Relaxed structures: C2/c ZnSiO3(100) on R-3 ScCl3(0001)

2 cells of ZnSiO3(100) on 3 of ScCl3(0001), with [011] along [10-10]; the film is strained by +4.5% and +4.0% in the plane and −3.3% along its normal. The learned potential PET-MAD placed the film on the substrate, for up to three pairs of terminations. DFT then relaxed up to 6 Å on each side of the interface, with the rest of the substrate held and the rest of the film rigid, and the same atoms of each slab alone.

The interface (72 Cl, 96 O, 24 Sc, 32 Si and 32 Zn atoms), relaxed in r2SCAN+rVV10:
256
Lattice="0 10.9953 0 -9.5222 -5.4976 0 0 0 53.76" pbc="T T F"
Cl -8.39 -3.798 7.292
Cl -5.442 -1.831 7.293
Cl -8.389 0.133 7.292
Cl -2.041 0.133 7.292
Cl -5.216 1.699 7.292
Cl -8.616 3.667 7.293
Cl -2.268 3.666 7.293
Cl -5.215 5.631 7.292
Cl -2.042 7.197 7.292
Sc -6.352 -3.663 8.711
Sc -6.351 0.001 8.71
Sc -0.003 0.001 8.71
Sc -3.178 1.834 8.711
Sc -3.177 5.499 8.71
Sc -0.004 7.332 8.711
Cl -7.266 -1.836 10.122
Cl -4.305 0.128 10.121
Cl -7.483 1.708 10.124
Cl -1.135 1.708 10.124
Cl -4.091 3.662 10.122
Cl -7.479 5.625 10.121
Cl -1.131 5.625 10.121
Cl -4.309 7.205 10.124
Cl -0.917 9.159 10.122
Cl -8.602 -3.663 13.192
Cl -5.22 -1.714 13.192
Cl -8.397 -0.12 13.192
Cl -2.049 -0.12 13.192
Cl -5.428 1.835 13.192
Cl -8.394 3.783 13.192
Cl -2.046 3.783 13.192
Cl -5.223 5.378 13.192
Cl -2.254 7.332 13.192
Sc -3.174 -1.832 14.607
Sc -6.348 0 14.606
Sc 0 0 14.606
Sc -6.348 3.665 14.607
Sc 0 3.665 14.607
Sc -3.174 5.498 14.606
Cl -7.473 -1.712 16.02
Cl -4.303 -0.118 16.02
Cl -7.269 1.831 16.02
Cl -0.92 1.831 16.02
Cl -4.299 3.785 16.02
Cl -7.477 5.379 16.02
Cl -1.129 5.379 16.02
Cl -4.094 7.328 16.02
Cl -1.125 9.283 16.02
Cl -8.394 -3.547 19.062
Cl -5.223 -1.953 19.062
Cl -8.602 0.002 19.062
Cl -2.254 0.002 19.062
Cl -5.22 1.951 19.062
Cl -8.397 3.545 19.062
Cl -2.049 3.545 19.062
Cl -5.428 5.5 19.062
Cl -2.046 7.448 19.062
Sc -6.348 -3.665 20.476
Sc -3.174 -1.832 20.475
Sc -3.174 1.833 20.476
Sc -6.348 3.665 20.475
Sc 0 3.665 20.475
Sc 0 7.33 20.476
Cl -7.477 -1.951 21.889
Cl -4.094 -0.002 21.889
Cl -7.473 1.953 21.889
Cl -1.125 1.953 21.889
Cl -4.303 3.547 21.889
Cl -7.269 5.496 21.889
Cl -0.92 5.496 21.889
Cl -4.299 7.45 21.889
Cl -1.129 9.044 21.889
Cl -5.454 -1.873 24.941
Cl -8.423 0.092 24.896
Cl -5.268 1.66 24.929
Cl -2.29 3.647 24.925
Cl -8.424 -3.817 25.008
Cl -2.053 0.12 24.963
Cl -8.643 3.638 24.955
Cl -5.245 5.592 24.965
Cl -2.083 7.189 24.951
Sc -6.429 -0.066 26.347
Sc -3.243 1.862 26.305
Sc -3.201 5.482 26.4
Sc -6.329 7.31 26.401
Sc -0.041 7.257 26.358
Sc -0.017 10.942 26.363
Cl -4.3 0.055 27.715
Cl -7.512 1.648 27.741
Cl -1.123 5.517 27.7
Cl -7.297 -1.874 27.756
Cl -4.111 3.623 27.775
Cl -7.498 5.562 27.796
Cl -4.308 7.187 27.79
Cl -0.938 9.132 27.78
Cl -1.225 1.664 27.853
Zn -2.085 1.479 30.24
Zn -4.491 0.238 30.318
Zn -6.996 4.435 30.324
O -0.955 7.288 30.275
Zn -9.395 3.165 30.403
O -6.021 -0.633 30.542
O -5.383 5.125 30.522
O -3.927 2.103 30.618
O -2.64 -0.376 30.687
O -7.465 2.563 30.661
O -8.851 4.966 30.713
O -0.961 4.748 30.825
O -3.213 6.328 30.832
O -5.58 7.747 30.826
O -8.06 -2.086 30.872
O -0.725 2.116 31.217
Si -1.643 6.198 31.209
Si -6.489 -1.962 31.289
Si -4.769 6.39 31.274
Si -0.054 3.539 31.444
Si -2.567 -0.456 32.336
Si -4.093 2.29 32.256
Si -7.281 2.382 32.282
Si -8.927 5.096 32.37
O -5.675 2.532 32.598
O -0.986 -0.345 32.756
O -3.535 0.813 32.804
O -8.221 3.653 32.837
O -1.507 6.395 32.833
O -6.394 -1.892 32.932
O -4.806 6.33 32.92
O -7.774 1.007 32.959
O -3.196 3.435 32.953
O -8.011 6.253 33.006
O -3.103 9.164 32.979
O -9.496 -1.709 33.066
Zn -4.794 -2.416 34.017
Zn -6.663 -0.194 33.992
Zn -9.482 0.338 33.952
Zn -1.619 3.061 34.017
Zn -3.58 5.192 34.01
Zn -6.41 5.811 34.013
Zn -1.933 7.97 33.991
Zn -8.279 -2.936 34.06
O -5.092 -0.614 35.034
O -0.493 1.86 35.017
O -5.271 4.609 35.014
O -0.327 7.63 35.023
O -6.705 -3.54 35.111
O -8.24 -0.734 35.117
O -1.99 4.701 35.106
O -3.527 7.477 35.104
O -2.591 0.276 35.282
O -4.775 1.993 35.278
O -7.352 3.025 35.282
O -0.014 10.239 35.278
Si -4.163 0.521 35.722
Si -1.008 0.491 35.716
Si -5.769 3.24 35.716
Si -8.924 3.27 35.722
Si -6.675 -3.523 36.744
Si -8.283 -0.804 36.742
Si -1.913 4.723 36.744
Si -3.522 7.442 36.742
O -7.668 -2.278 37.182
O -0.332 4.945 37.178
O -2.907 5.968 37.182
O -5.093 7.694 37.178
O -7.301 0.307 37.405
O -4.141 0.486 37.359
O -0.953 0.488 37.352
O -8.902 3.235 37.359
O -5.714 3.236 37.352
O -2.393 3.314 37.397
O -7.154 6.063 37.397
O -2.54 8.553 37.405
Zn -2.778 -0.599 38.427
Zn -5.712 -0.192 38.429
Zn -7.539 2.15 38.427
Zn -1.159 2.191 38.42
Zn -4.094 2.595 38.418
Zn -5.92 4.94 38.42
Zn -8.855 5.343 38.418
Zn -0.951 8.055 38.429
O -9.094 -3.808 39.443
O -4.479 -1.316 39.45
O -9.241 1.433 39.45
O -4.332 4.439 39.443
O -5.918 1.511 39.493
O -2.731 1.514 39.491
O -7.492 4.262 39.491
O -1.157 9.758 39.493
O -6.542 -2.94 39.667
O -8.726 -1.224 39.664
O -1.781 5.306 39.667
O -3.965 7.023 39.664
Si -8.114 -2.696 40.108
Si -4.959 -2.726 40.101
Si -0.198 5.521 40.101
Si -3.353 5.551 40.108
Si -5.864 1.507 41.13
Si -2.712 1.477 41.128
Si -7.473 4.226 41.128
Si -1.103 9.753 41.13
O -2.097 0.003 41.568
O -4.283 1.728 41.564
O -6.858 2.752 41.568
O -9.044 4.477 41.564
O -8.092 -2.73 41.745
O -4.904 -2.729 41.738
O -3.331 5.516 41.745
O -0.143 5.518 41.738
O -6.345 0.098 41.783
O -1.73 2.588 41.79
O -6.491 5.337 41.79
O -1.583 8.344 41.783
Zn -6.847 -3.859 42.829
Zn -5.234 -1.084 42.83
Zn -8.065 -0.517 42.816
Zn -2.086 4.388 42.829
Zn -0.473 7.162 42.83
Zn -3.304 7.729 42.816
Zn -0.168 2.229 42.868
Zn -4.929 4.978 42.868
O -8.553 -4.49 43.843
O -3.618 -1.463 43.828
O -8.379 1.285 43.828
O -3.792 3.756 43.843
O -6.823 -1.578 43.93
O -2.062 6.669 43.93
O -3.235 1.138 43.957
O -7.996 3.886 43.957
O -0.566 3.853 43.954
O -5.327 6.602 43.954
O -1.079 -0.61 44.077
O -5.84 2.139 44.077
Si -2.643 -0.345 44.451
Si -7.405 2.404 44.451
Si -4.259 2.354 44.479
Si -9.02 5.103 44.479
Si -6.9 -1.602 45.585
Si -0.486 3.971 45.605
Si -2.139 6.645 45.585
Si -5.247 6.72 45.605
O -6.21 -3.021 46.021
O -8.447 -1.342 45.961
O -1.448 5.226 46.021
O -3.686 6.905 45.961
O -2.739 -0.208 46.098
O -4.173 2.182 46.108
O -7.5 2.541 46.098
O -8.934 4.931 46.108
O -6.206 -0.38 46.334
O -1.445 7.866 46.334
Zn -4.569 0.224 46.438
O -0.855 2.647 46.407
Zn -9.33 2.972 46.438
O -5.616 5.396 46.407
Zn -2.314 1.677 46.453
Zn -7.075 4.426 46.453

The strained slab of C2/c ZnSiO3(100) alone (96 O, 32 Si and 32 Zn atoms), relaxed in r2SCAN+rVV10:
160
Lattice="0 10.9953 0 -9.5222 -5.4976 0 0 0 30.24" pbc="T T F"
O -1.049 7.366 7.006
Zn -4.521 0.265 7.188
Zn -2.262 1.741 7.209
Zn -9.365 3.118 7.177
Zn -6.973 4.398 7.2
O -6.02 -0.633 7.257
O -5.389 5.116 7.373
O -2.674 -0.232 7.502
O -4.088 2.172 7.491
O -7.461 2.527 7.501
O -8.831 4.921 7.499
O -0.609 2.165 7.587
O -0.865 4.814 7.592
O -5.493 7.764 7.612
O -7.985 -2.093 7.658
O -3.193 6.25 7.658
Si -6.425 -1.959 8.043
Si -1.611 6.225 7.964
Si -9.521 -1.957 8.121
Si -4.74 6.389 8.073
Si -2.58 -0.39 9.136
Si -4.193 2.327 9.142
Si -7.345 2.368 9.126
Si -8.949 5.083 9.146
O -0.998 -0.205 9.527
O -5.757 2.588 9.509
O -3.597 0.844 9.639
O -8.348 3.604 9.65
O -1.452 6.433 9.594
O -6.327 -1.869 9.689
O -4.79 6.365 9.728
O -7.798 0.972 9.778
O -3.227 3.448 9.778
O -0.01 3.649 9.768
O -7.995 6.212 9.779
O -3.062 9.208 9.768
Zn -8.302 -2.983 10.822
Zn -4.765 -2.419 10.776
Zn -6.674 -0.237 10.788
Zn -9.503 0.336 10.756
Zn -1.624 3.073 10.811
Zn -3.58 5.232 10.819
Zn -6.396 5.818 10.797
Zn -1.916 7.982 10.762
O -5.098 -0.623 11.833
O -0.503 1.865 11.815
O -5.272 4.616 11.814
O -0.34 7.624 11.832
O -6.726 -3.54 11.893
O -8.276 -0.761 11.893
O -1.98 4.719 11.886
O -3.518 7.477 11.886
O -2.599 0.277 12.065
O -4.783 1.993 12.062
O -7.36 3.025 12.065
O -0.022 10.239 12.062
Si -4.171 0.521 12.505
Si -1.015 0.491 12.499
Si -5.776 3.24 12.499
Si -8.932 3.27 12.505
Si -6.682 -3.523 13.528
Si -8.29 -0.804 13.526
Si -1.921 4.723 13.528
Si -3.529 7.442 13.526
O -7.676 -2.278 13.966
O -0.34 4.945 13.962
O -2.915 5.969 13.966
O -5.101 7.694 13.962
O -4.149 0.486 14.143
O -0.96 0.488 14.136
O -8.91 3.235 14.143
O -5.721 3.237 14.136
O -7.308 0.307 14.189
O -2.401 3.314 14.181
O -7.162 6.063 14.181
O -2.547 8.554 14.189
Zn -2.785 -0.599 15.211
Zn -5.72 -0.192 15.213
Zn -7.546 2.15 15.211
Zn -1.167 2.191 15.204
Zn -4.101 2.595 15.202
Zn -5.928 4.94 15.204
Zn -8.863 5.344 15.202
Zn -0.958 8.055 15.213
O -9.101 -3.807 16.227
O -4.487 -1.316 16.233
O -9.248 1.433 16.233
O -4.34 4.439 16.227
O -5.926 1.511 16.277
O -2.738 1.514 16.274
O -7.499 4.263 16.274
O -1.165 9.758 16.277
O -8.734 -1.223 16.448
O -3.973 7.023 16.448
O -6.55 -2.94 16.451
O -1.789 5.307 16.451
Si -8.122 -2.695 16.891
Si -4.966 -2.726 16.885
Si -0.205 5.521 16.885
Si -3.361 5.551 16.891
Si -5.872 1.507 17.914
Si -2.719 1.477 17.912
Si -7.48 4.226 17.912
Si -1.111 9.753 17.914
O -4.291 1.729 18.348
O -9.052 4.477 18.348
O -2.105 0.003 18.352
O -6.866 2.752 18.352
O -8.1 -2.73 18.529
O -4.911 -2.729 18.522
O -3.339 5.516 18.529
O -0.15 5.518 18.522
O -6.352 0.098 18.566
O -1.737 2.588 18.574
O -6.498 5.337 18.574
O -1.591 8.344 18.566
Zn -6.854 -3.859 19.613
Zn -5.242 -1.084 19.614
Zn -8.072 -0.517 19.6
Zn -2.093 4.388 19.613
Zn -0.481 7.162 19.614
Zn -3.312 7.729 19.6
Zn -0.175 2.229 19.651
Zn -4.936 4.978 19.651
O -8.56 -4.49 20.627
O -3.625 -1.463 20.612
O -8.386 1.286 20.612
O -3.8 3.756 20.627
O -6.831 -1.578 20.713
O -3.243 1.138 20.741
O -8.004 3.887 20.741
O -0.574 3.853 20.738
O -5.335 6.602 20.738
O -2.07 6.669 20.713
O -1.087 -0.61 20.861
O -5.848 2.139 20.861
Si -2.651 -0.344 21.235
Si -7.412 2.404 21.235
Si -4.267 2.354 21.263
Si -9.028 5.103 21.263
Si -6.907 -1.601 22.369
Si -0.493 3.971 22.389
Si -2.146 6.645 22.369
Si -5.254 6.72 22.389
O -8.455 -1.341 22.744
O -3.694 6.905 22.744
O -6.217 -3.02 22.805
O -1.456 5.226 22.805
O -2.747 -0.207 22.882
O -4.181 2.182 22.892
O -7.508 2.541 22.882
O -8.942 4.931 22.892
O -6.214 -0.38 23.118
O -1.453 7.866 23.118
Zn -4.576 0.224 23.221
Zn -2.322 1.677 23.237
O -0.862 2.647 23.191
Zn -9.337 2.973 23.221
Zn -7.083 4.426 23.237
O -5.623 5.396 23.191
